Relaxed structures from a DFT study of Cl on O's site in amorphous In-Ga-Zn oxide (In:Ga:Zn = 1:3:6)

They can include metastable forms and reference structures, such as a clean host or a free molecule. Learned potentials proposed many of the starting structures, and made any amorphous part.

A periodic cell (ClGa21In7O83Zn42, charge +1), relaxed in r2SCAN:
154
Lattice="12.5287 0 0 0 12.5287 0 0 0 12.5287" pbc="T T T"
O 4.937 4.154 0.128
Zn 9.262 4.336 0.097
O 1.65 5.114 0.135
O 10.487 5.954 0.101
O 4.637 12.006 0.201
Zn 11.663 1.762 0.363
Zn 3.584 5.555 0.518
In 8.447 8.806 0.496
Ga 9.357 12.135 0.623
O 6.568 1.852 0.91
O 7.411 5.107 0.879
O 3.211 9.316 0.93
O 10.5 3.156 0.966
O 6.616 9.667 0.992
O 9.674 10.391 1.228
Zn 4.973 8.544 1.294
Ga 6.341 3.616 1.418
O 0.147 10.034 1.517
Zn 4.918 0.706 1.693
O 0.209 0.911 1.748
Zn 1.886 2.083 1.668
Zn 1.446 8.469 1.669
O 0.127 6.644 1.814
Zn 1.134 11.724 1.852
Ga 1.272 5.23 2.031
Zn 10.717 6.734 2.046
O 8.793 7.514 2.038
O 9.329 0.591 2.142
O 2.987 5.814 2.331
Ga 11.115 10.161 2.481
O 3.324 1.214 2.597
O 0.979 3.554 2.608
Zn 7.991 5.842 2.629
Ga 9.989 3.388 2.695
Zn 7.028 10.721 2.656
O 6.407 12.44 2.673
Ga 7.694 1.23 2.76
O 8.105 3.114 2.758
O 5.245 3.515 2.843
Zn 11.168 0.73 3.009
O 9.936 5.21 3.081
O 4.98 7.985 3.106
O 10.971 8.528 3.295
Ga 3.495 7.036 3.589
O 1.989 8.15 3.585
O 1.979 11.418 3.624
O 11.312 11.501 3.707
Zn 9.063 8.462 3.825
O 10.937 2.401 3.943
O 7.595 9.642 4.024
Ga 2.744 0.506 4.154
Ga 5.281 4.643 4.195
O 6.989 5.439 4.213
Zn 0.097 8.122 4.383
Zn 5.788 9.051 4.469
In 0.573 3.098 4.603
Zn 2.568 9.781 4.6
O 7.732 1.381 4.654
Zn 7.637 3.396 4.735
O 1.141 1.136 4.867
O 4.274 5.958 4.882
Zn 0.297 11.726 4.909
Zn 10.131 5.593 4.986
O 4.318 10.049 5.324
O 1.654 4.819 5.402
O 11.758 6.728 5.373
O 9.046 7.291 5.373
O 0.724 9.71 5.419
O 4.012 0.527 5.481
O 5.728 3.426 5.671
Zn 7.181 6.718 5.675
O 9.061 4.098 5.817
Zn 10.316 2.556 5.882
O 11.76 3.879 6.014
Ga 7.992 0.273 6.066
Ga 5.133 1.756 6.196
Ga 0.174 5.461 6.319
O 6.347 8.39 6.261
Zn 3.039 5.782 6.382
O 8.615 11.117 6.407
Zn 4.754 11.532 6.503
Zn 7.887 9.428 6.671
O 9.561 1.03 6.824
O 3.008 7.633 6.826
Zn 10.328 7.708 6.777
O 6.318 0.454 6.93
O 12.273 11.75 6.944
Zn 4.535 8.684 6.977
Ga 0.256 9.899 7.171
Zn 10.31 11.52 7.254
Zn 5.888 4.462 7.398
O 7.199 5.886 7.431
O 11.086 9.312 7.534
In 8.983 4.721 7.817
O 10.602 6.025 7.773
O 4.498 2.103 7.925
Cl 1.243 2.749 7.939
O 4.055 4.938 7.912
O 0.8 6.171 7.904
O 4.365 10.511 8.127
O 8.673 8.488 8.234
Zn 0.545 0.304 8.301
O 7.146 3.398 8.512
Zn 2.02 7.689 8.473
O 1.381 9.534 8.516
Ga 3.371 3.354 8.575
Zn 9.316 1.498 8.698
O 10.063 3.248 8.805
Zn 6.179 1.601 8.852
Ga 11.921 6.085 9.047
In 7.296 7.226 9.117
O 5.367 7.99 9.077
Zn 2.608 10.839 9.17
O 11.398 0.853 9.253
O 9.651 11.255 9.259
O 1.933 0.039 9.524
Zn 4.319 6.213 9.516
In 10.271 9.155 9.546
Ga 5.09 9.716 9.646
O 7.813 0.931 9.723
In 11.764 2.91 9.791
O 8.602 5.613 9.85
Zn 7.887 11.555 9.914
Ga 7.338 4.221 10.15
O 2.69 6.911 10.096
O 11.39 7.397 10.241
O 3.221 3.646 10.34
O 6.038 5.561 10.284
O 12.376 4.848 10.382
Ga 10.956 12.021 10.417
O 6.516 10.436 10.46
O 11.651 10.364 10.681
O 5.617 1.89 10.776
O 3.582 9.927 10.753
Zn 9.703 6.627 11.039
O 8.752 8.344 11.06
Zn 1.753 0.719 11.308
O 0.321 2.191 11.378
Zn 1.584 3.681 11.418
O 8.117 3.219 11.462
Ga 7.251 1.538 11.639
Ga 4.271 2.758 11.626
Zn 2.994 8.078 11.569
O 10.635 0.279 12.032
In 0.012 6.412 12.015
Zn 0.352 9.983 12.035
O 7.844 12.291 12.102
Zn 6.077 5.882 12.192
O 1.095 8.177 12.207
Zn 6.239 11.14 12.258
O 2.774 2.03 12.42
Ga 3.318 10.823 12.421
O 1.64 11.579 12.384
O 4.651 7.118 12.491

A periodic cell (ClGa21In7O83Zn42, charge +1), relaxed in HSE06:
154
Lattice="12.5287 0 0 0 12.5287 0 0 0 12.5287" pbc="T T T"
O 4.923 4.145 0.121
Zn 9.259 4.323 0.091
O 1.629 5.105 0.132
O 10.482 5.944 0.08
O 4.64 11.977 0.232
Zn 11.66 1.764 0.35
Zn 3.572 5.544 0.521
In 8.463 8.827 0.512
Ga 9.356 12.147 0.622
O 6.558 1.857 0.905
O 7.395 5.097 0.877
O 3.204 9.299 0.912
O 10.496 3.154 0.972
O 6.626 9.662 0.986
O 9.666 10.41 1.248
Zn 4.971 8.535 1.291
Ga 6.326 3.612 1.408
O 0.14 10.035 1.512
Zn 4.929 0.695 1.708
O 0.213 0.918 1.735
Zn 1.894 2.084 1.68
Zn 1.434 8.462 1.66
O 0.109 6.628 1.802
Zn 1.125 11.724 1.847
Ga 1.257 5.225 2.022
Zn 10.704 6.721 2.031
O 8.793 7.515 2.029
O 9.339 0.603 2.136
O 2.959 5.83 2.317
Ga 11.119 10.168 2.483
O 3.329 1.21 2.607
O 0.992 3.56 2.63
Zn 7.984 5.836 2.613
Zn 7.039 10.727 2.637
Ga 9.986 3.387 2.695
O 6.43 12.453 2.689
Ga 7.715 1.232 2.78
O 8.107 3.109 2.764
O 5.24 3.539 2.834
Zn 11.181 0.742 3.002
O 9.923 5.207 3.077
O 4.957 8 3.109
O 10.968 8.541 3.294
Ga 3.484 7.035 3.577
O 1.978 8.146 3.583
O 1.974 11.427 3.629
O 11.325 11.512 3.696
Zn 9.059 8.469 3.818
O 10.942 2.412 3.939
O 7.583 9.643 4.01
Ga 2.739 0.511 4.158
Ga 5.287 4.646 4.195
O 6.987 5.446 4.213
Zn 0.084 8.12 4.393
Zn 5.784 9.056 4.472
In 0.586 3.1 4.615
Zn 2.558 9.782 4.585
O 7.772 1.383 4.665
Zn 7.644 3.402 4.738
O 1.144 1.146 4.868
O 4.253 5.944 4.856
Zn 0.297 11.719 4.914
Zn 10.109 5.613 4.976
O 4.308 10.053 5.324
O 1.646 4.807 5.422
O 11.755 6.702 5.371
O 9.048 7.317 5.383
O 0.717 9.704 5.428
O 4 0.538 5.489
O 5.734 3.418 5.66
Zn 7.19 6.723 5.678
O 9.074 4.105 5.823
Zn 10.315 2.549 5.865
Ga 7.995 0.275 6.076
O 11.787 3.834 6.05
Ga 5.132 1.754 6.195
Ga 0.162 5.44 6.328
O 6.352 8.393 6.262
Zn 3.043 5.776 6.378
O 8.615 11.121 6.407
Zn 4.746 11.537 6.5
Zn 7.903 9.421 6.68
O 9.553 1.037 6.843
O 3.033 7.614 6.847
Zn 10.342 7.693 6.793
O 6.315 0.455 6.913
O 12.269 11.746 6.949
Zn 4.532 8.703 6.967
Ga 0.248 9.902 7.176
Zn 10.304 11.537 7.266
Zn 5.896 4.442 7.396
O 7.214 5.866 7.421
O 11.091 9.299 7.552
In 8.996 4.711 7.82
O 10.604 6.006 7.775
O 4.507 2.115 7.918
Cl 1.254 2.75 7.949
O 4.066 4.928 7.909
O 0.785 6.175 7.898
O 4.377 10.507 8.128
Zn 0.544 0.313 8.299
O 8.677 8.487 8.255
O 7.156 3.396 8.515
Zn 2.013 7.688 8.47
O 1.388 9.539 8.5
Ga 3.378 3.356 8.575
Zn 9.31 1.517 8.713
Zn 6.171 1.605 8.866
O 10.048 3.264 8.859
Ga 11.921 6.085 9.05
In 7.296 7.208 9.077
O 5.396 7.994 9.093
Zn 2.616 10.835 9.169
O 11.401 0.859 9.256
O 9.656 11.256 9.267
O 1.934 0.034 9.517
Zn 4.329 6.227 9.494
In 10.279 9.164 9.556
Ga 5.099 9.716 9.646
O 7.805 0.936 9.731
In 11.777 2.913 9.776
O 8.595 5.633 9.844
Zn 7.895 11.565 9.921
Ga 7.352 4.231 10.141
O 2.707 6.921 10.088
O 11.392 7.397 10.232
O 3.219 3.629 10.334
O 6.043 5.551 10.272
O 12.373 4.848 10.373
Ga 10.961 12.024 10.415
O 6.512 10.453 10.452
O 11.659 10.373 10.673
O 5.599 1.865 10.785
O 3.595 9.931 10.751
Zn 9.7 6.655 11.032
O 8.806 8.392 11.097
Zn 1.75 0.713 11.303
O 0.313 2.192 11.363
Zn 1.585 3.672 11.415
O 8.097 3.223 11.458
Ga 7.237 1.543 11.642
Ga 4.264 2.75 11.622
Zn 2.988 8.077 11.57
O 10.634 0.271 12.029
In 0.001 6.399 12.014
Zn 0.353 9.976 12.03
O 7.845 12.303 12.11
Zn 6.057 5.862 12.177
O 1.077 8.158 12.202
Zn 6.244 11.139 12.252
O 2.766 2.033 12.416
Ga 3.319 10.813 12.42
O 1.649 11.571 12.382
O 4.646 7.103 12.501

A periodic cell (ClGa21In7O83Zn42, charge -1), relaxed in r2SCAN:
154
Lattice="12.5287 0 0 0 12.5287 0 0 0 12.5287" pbc="T T T"
O 4.951 4.209 0.136
O 1.683 5.151 0.116
Zn 9.366 4.303 0.153
O 10.492 5.989 0.151
Zn 11.688 1.78 0.316
Zn 3.595 5.603 0.499
In 8.5 8.761 0.545
O 4.702 11.493 0.612
Ga 9.354 12.098 0.665
O 6.759 1.933 0.807
O 7.477 5.079 0.858
O 3.147 9.08 0.9
O 6.676 9.619 0.977
O 10.482 3.085 1.122
O 9.736 10.354 1.226
Zn 5.014 8.539 1.28
Ga 6.354 3.63 1.391
Zn 4.657 0.737 1.46
Zn 1.608 2.08 1.558
O 0.158 10.027 1.595
Zn 1.388 8.408 1.689
O 0.151 6.672 1.834
O 0 0.824 1.861
Zn 1.098 11.763 1.89
Ga 1.29 5.234 1.999
Zn 10.742 6.753 2.122
O 8.806 7.491 2.107
O 9.19 0.478 2.221
O 2.996 5.84 2.329
O 3.099 1.321 2.506
Ga 11.118 10.178 2.543
O 6.186 0.071 2.6
O 0.88 3.604 2.619
Zn 8.045 5.785 2.644
Zn 6.822 10.87 2.566
Ga 7.575 1.271 2.72
O 8.104 3.127 2.837
Ga 9.997 3.373 2.834
O 5.276 3.501 2.826
Zn 11.005 0.687 3.101
O 9.978 5.213 3.149
O 4.961 8.036 3.114
O 10.957 8.54 3.343
Ga 3.494 7.061 3.596
O 1.988 8.174 3.64
O 1.98 11.473 3.646
Zn 8.998 8.539 3.837
O 11.258 11.465 3.835
O 7.552 9.783 3.883
Ga 2.711 0.597 4.115
O 10.892 2.348 4.086
Ga 5.308 4.651 4.168
O 6.988 5.471 4.207
Zn 0.101 8.224 4.427
Zn 5.817 9.12 4.438
In 0.534 3.121 4.605
Zn 2.569 9.842 4.584
O 7.612 1.335 4.653
Zn 7.647 3.349 4.788
O 1.134 1.179 4.923
O 4.287 5.958 4.863
Zn 0.29 11.805 4.97
Zn 10.192 5.595 5.057
O 4.317 10.066 5.328
O 4.022 0.56 5.42
O 1.696 4.834 5.398
O 11.796 6.834 5.434
O 9.056 7.357 5.382
O 0.751 9.79 5.473
O 5.722 3.438 5.66
Zn 7.204 6.733 5.673
O 9.035 4.122 5.831
O 11.712 4.077 5.889
Ga 8.014 0.229 6.03
Zn 10.358 2.644 6.087
Ga 5.168 1.746 6.165
O 6.359 8.426 6.213
Ga 0.251 5.54 6.3
Zn 3.099 5.747 6.395
O 8.625 11.075 6.407
Zn 4.724 11.557 6.5
Zn 7.901 9.398 6.743
O 9.585 0.969 6.782
Zn 10.377 7.743 6.77
O 6.333 0.424 6.923
O 3.069 7.58 6.9
Zn 4.548 8.703 6.948
O 12.312 11.823 7.047
Ga 0.272 9.978 7.228
Zn 10.332 11.492 7.258
Zn 5.902 4.478 7.385
O 7.181 5.929 7.433
O 11.09 9.366 7.546
In 8.968 4.721 7.848
O 10.563 6.071 7.791
O 4.567 2.074 7.926
Cl 1.28 2.78 7.886
O 4.067 4.887 7.942
O 0.801 6.191 7.925
O 4.325 10.514 8.117
O 8.658 8.488 8.29
Zn 0.519 0.501 8.428
O 7.23 3.419 8.408
O 10.26 3.211 8.474
Zn 2.019 7.685 8.506
Ga 3.367 3.278 8.561
O 1.389 9.524 8.551
Zn 9.486 1.453 8.668
Zn 6.332 1.622 8.736
Ga 11.904 6.03 9.039
O 5.395 7.999 9.087
In 7.312 7.184 9.175
Zn 2.57 10.869 9.209
O 9.674 11.226 9.275
O 11.398 0.891 9.412
Zn 4.344 6.227 9.489
O 1.953 0.071 9.594
In 10.273 9.126 9.571
Ga 5.056 9.716 9.633
O 7.909 0.937 9.687
O 8.578 5.54 9.875
Zn 7.92 11.551 9.893
O 2.711 6.875 10.115
Ga 7.242 4.078 10.162
O 11.337 7.357 10.224
O 6.038 5.533 10.263
In 11.058 3.023 10.428
O 3.17 3.511 10.351
O 12.431 4.892 10.429
O 6.449 10.549 10.397
Ga 10.972 11.991 10.463
O 6.003 2.465 10.629
O 11.642 10.326 10.721
O 3.56 9.902 10.756
Zn 9.675 6.567 11.053
O 8.72 8.296 11.09
Zn 1.425 3.826 11.204
O 8.438 3.21 11.329
Zn 2.085 0.721 11.405
Ga 4.432 2.827 11.537
Ga 7.473 1.601 11.593
Zn 2.95 8.023 11.599
In 12.517 6.436 12.016
O 10.662 0.213 12.106
Zn 0.321 10.02 12.109
O 7.875 12.282 12.068
O 1.001 2.189 12.174
Zn 6.148 5.882 12.175
O 1.02 8.201 12.171
Zn 6.281 11.106 12.236
O 3.723 1.387 12.305
O 4.737 7.112 12.476
Ga 3.28 10.656 12.486
O 1.681 11.542 12.461

A periodic cell (ClGa21In7O83Zn42, charge -1), relaxed in HSE06:
154
Lattice="12.5287 0 0 0 12.5287 0 0 0 12.5287" pbc="T T T"
O 4.936 4.186 0.13
Zn 9.384 4.285 0.144
O 1.669 5.15 0.122
O 10.494 5.982 0.133
Zn 11.694 1.782 0.306
Zn 3.591 5.576 0.517
In 8.511 8.783 0.562
O 4.699 11.45 0.65
Ga 9.355 12.113 0.659
O 6.782 1.947 0.804
O 7.46 5.078 0.859
O 3.135 9.065 0.888
O 6.683 9.612 0.967
O 10.494 3.088 1.136
O 9.73 10.374 1.236
Zn 5.008 8.532 1.281
Ga 6.347 3.63 1.379
Zn 4.645 0.711 1.462
Zn 1.585 2.088 1.589
O 0.15 10.027 1.589
Zn 1.376 8.403 1.681
O 0.137 6.668 1.826
O 12.527 0.82 1.859
Zn 1.092 11.758 1.889
Ga 1.274 5.237 1.995
Zn 10.732 6.744 2.111
O 8.807 7.494 2.096
O 9.195 0.49 2.211
O 2.972 5.844 2.329
O 3.092 1.312 2.503
Ga 11.119 10.186 2.542
O 6.203 0.079 2.584
O 0.881 3.62 2.647
Zn 8.041 5.781 2.633
Zn 6.821 10.869 2.555
Ga 7.585 1.277 2.715
O 8.113 3.127 2.848
Ga 9.998 3.377 2.838
O 5.28 3.525 2.818
Zn 11.005 0.698 3.097
O 4.939 8.047 3.118
O 9.971 5.214 3.151
O 10.952 8.554 3.338
Ga 3.484 7.059 3.587
O 1.981 8.17 3.64
O 1.972 11.483 3.658
Zn 8.994 8.541 3.832
O 11.267 11.475 3.824
O 7.536 9.776 3.872
Ga 2.707 0.604 4.116
O 10.892 2.356 4.087
Ga 5.319 4.656 4.168
O 6.984 5.488 4.205
Zn 0.09 8.225 4.428
Zn 5.81 9.114 4.447
O 7.621 1.325 4.648
In 0.542 3.131 4.621
Zn 2.56 9.842 4.574
Zn 7.652 3.34 4.789
O 4.268 5.943 4.844
O 1.14 1.199 4.921
Zn 0.29 11.803 4.972
Zn 10.182 5.599 5.056
O 4.307 10.07 5.331
O 4.017 0.571 5.419
O 1.689 4.827 5.424
O 11.791 6.823 5.429
O 9.057 7.38 5.394
O 0.746 9.781 5.479
O 5.728 3.432 5.65
Zn 7.216 6.737 5.68
O 9.032 4.127 5.838
O 11.72 4.067 5.896
Ga 8.013 0.226 6.027
Zn 10.352 2.644 6.082
Ga 5.169 1.746 6.162
O 6.362 8.429 6.219
Ga 0.241 5.537 6.306
Zn 3.109 5.739 6.396
O 8.62 11.075 6.403
Zn 4.715 11.564 6.498
O 9.573 0.968 6.784
Zn 10.394 7.733 6.778
Zn 7.915 9.388 6.754
O 6.332 0.428 6.912
O 3.109 7.557 6.935
Zn 4.549 8.723 6.945
O 12.309 11.817 7.038
Ga 0.261 9.98 7.227
Zn 10.323 11.495 7.266
Zn 5.908 4.461 7.383
O 7.186 5.915 7.429
O 11.087 9.362 7.558
O 10.563 6.06 7.793
O 4.573 2.079 7.919
Cl 1.291 2.779 7.885
In 8.975 4.717 7.854
O 4.077 4.871 7.946
O 0.782 6.218 7.914
O 4.338 10.513 8.121
O 8.655 8.488 8.316
Zn 0.519 0.496 8.425
O 7.239 3.422 8.411
O 10.256 3.213 8.473
Zn 2.015 7.691 8.505
O 1.395 9.534 8.531
Ga 3.371 3.271 8.566
Zn 9.488 1.455 8.668
Zn 6.336 1.628 8.738
Ga 11.905 6.046 9.041
In 7.313 7.167 9.148
O 5.426 8.008 9.116
Zn 2.579 10.866 9.21
O 9.665 11.215 9.286
O 11.386 0.862 9.385
Zn 4.355 6.241 9.466
O 1.95 0.065 9.591
In 10.271 9.132 9.58
Ga 5.063 9.721 9.639
O 7.911 0.945 9.693
O 8.573 5.556 9.869
Zn 7.92 11.566 9.913
O 2.729 6.885 10.106
Ga 7.246 4.083 10.157
O 11.329 7.369 10.214
O 6.043 5.53 10.261
In 11.082 3.025 10.408
O 3.165 3.479 10.352
O 12.455 4.926 10.423
O 6.431 10.585 10.399
Ga 10.966 11.987 10.459
O 6.008 2.471 10.623
O 11.639 10.329 10.718
O 3.568 9.906 10.758
Zn 9.671 6.593 11.049
O 8.756 8.332 11.126
Zn 1.421 3.822 11.212
O 8.422 3.226 11.33
Zn 2.098 0.714 11.409
Ga 4.436 2.805 11.529
Ga 7.473 1.614 11.589
Zn 2.944 8.016 11.598
In 12.51 6.43 12.012
O 10.661 0.21 12.096
Zn 0.323 10.012 12.102
O 7.873 12.296 12.073
O 1.032 2.184 12.194
Zn 6.127 5.867 12.168
O 1.005 8.186 12.163
Zn 6.275 11.113 12.243
O 3.775 1.334 12.268
O 4.725 7.091 12.498
Ga 3.281 10.643 12.489
O 1.69 11.529 12.463
